Relaxed structures from a DFT study of the reaction O-HfCl3* + H2O + H2O → O-HfCl2(OH)* + HCl + H2O (co-reactant's ligand exchange; following O-H* + HfCl4 → O-HfCl3* + HCl; the grafted Hf is bonded to one O and one OH of the surface) on α-cristobalite SiO2(101) with 4.9 single silanols per nm²

They can include metastable forms and reference structures, such as a clean host or a free molecule. Learned potentials proposed many of the starting structures, and made any amorphous part.

A slab (Cl2H16HfO65Si32), relaxed in r2SCAN+rVV10 with the first 40 atoms held:
116
Lattice="12.8567 0 0 -2.0524 12.6918 0 0 0 25" pbc="T T F"
H 7.08 2.814 6
H 3.353 5.987 6
H -0.375 9.16 6
H 8.755 12.333 6
H 1.73 0.184 6.474
H 10.859 3.357 6.474
H 7.132 6.53 6.474
H 3.405 9.703 6.474
O 5.86 1.102 7.332
O 2.133 4.275 7.332
O 11.262 7.448 7.332
O 7.535 10.621 7.332
Si 6.589 2.542 7.355
Si 2.862 5.715 7.355
Si -0.866 8.888 7.355
Si 8.264 12.061 7.355
Si 2.254 0.294 7.843
O 9.266 0.518 7.774
Si 11.383 3.467 7.843
O 5.539 3.691 7.774
Si 7.656 6.64 7.843
O 1.812 6.864 7.774
Si 3.929 9.813 7.843
O 10.942 10.037 7.774
O 0 2.816 7.898
O 9.129 5.989 7.898
O 5.402 9.162 7.898
O 1.675 12.335 7.898
Si 5.232 0.017 8.345
O 2.383 1.84 8.29
Si 1.505 3.19 8.345
O 11.512 5.013 8.29
Si 10.634 6.363 8.345
O 7.785 8.186 8.29
Si 6.907 9.536 8.345
O 4.058 11.358 8.29
O 7.806 2.577 8.414
O 4.078 5.75 8.414
O 0.351 8.923 8.414
O 9.48 12.096 8.414
Si 1.646 8.063 8.846
Si 9.105 1.719 8.856
O 10.408 2.672 8.865
Si 5.378 4.896 8.858
O 6.683 5.846 8.862
O 2.951 9.017 8.866
Si 10.781 11.238 8.851
O -0.774 12.195 8.862
O 5.234 0.646 9.837
O 1.532 3.83 9.822
O 10.643 7.001 9.826
O 6.974 10.166 9.825
O 1.41 7.459 10.324
O 10.6 10.662 10.347
O 8.911 1.15 10.361
O 5.183 4.37 10.374
O 0.068 2.157 11.223
O 5.512 8.46 11.18
Si 4.571 0.402 11.285
Si 0.856 3.572 11.259
O 9.242 5.311 11.262
Si 9.997 6.747 11.28
Si 6.306 9.868 11.256
O 1.715 11.688 11.256
O -0.163 4.776 11.595
O 8.969 7.94 11.634
O 5.268 11.076 11.563
O 3.599 1.623 11.677
Si 1.916 7.654 11.845
Si 9.395 1.337 11.897
Si 5.66 4.572 11.912
Si 11.072 10.872 11.882
O 3.392 7.032 12.024
O 10.872 0.739 12.128
O 7.129 3.948 12.124
O -0.323 10.232 12.133
O 2.055 9.222 12.205
O 9.471 2.891 12.315
Si 4.906 7.494 12.34
O -1.647 12.439 12.251
O 5.757 0.351 12.397
Si 12.421 1.119 12.368
O 2.009 3.583 12.388
Si 8.676 4.296 12.4
O 5.765 6.125 12.356
O 11.174 6.778 12.387
O 7.422 9.883 12.418
Si 1.226 10.6 12.358
Si 5.043 12.205 12.684
O 8.356 0.497 12.832
Si 3.348 2.777 12.797
Si -0.384 5.893 12.751
O 0.9 6.879 12.834
Si 8.781 9.067 12.794
O 10.004 10.122 12.822
O 4.616 3.775 12.853
O 5.071 8.354 13.704
O -0.219 1.811 13.826
O 1.573 11.207 13.818
O 8.851 4.987 13.86
H 5.124 10.465 14.112
O 4.71 11.349 14.089
H 0.658 1.717 14.221
O 2.999 2.148 14.246
H 9.748 5.044 14.213
O -0.726 5.171 14.166
H -0.383 4.282 14.311
H 8.336 7.51 14.333
O 8.685 8.403 14.259
H 4.411 8.457 14.417
H 3.718 1.815 14.804
Hf 2.758 11.284 15.329
O 3.6 9.515 15.634
Cl 5.489 0.84 15.825
H 3.316 8.98 16.381
Cl 1.264 11.047 17.115
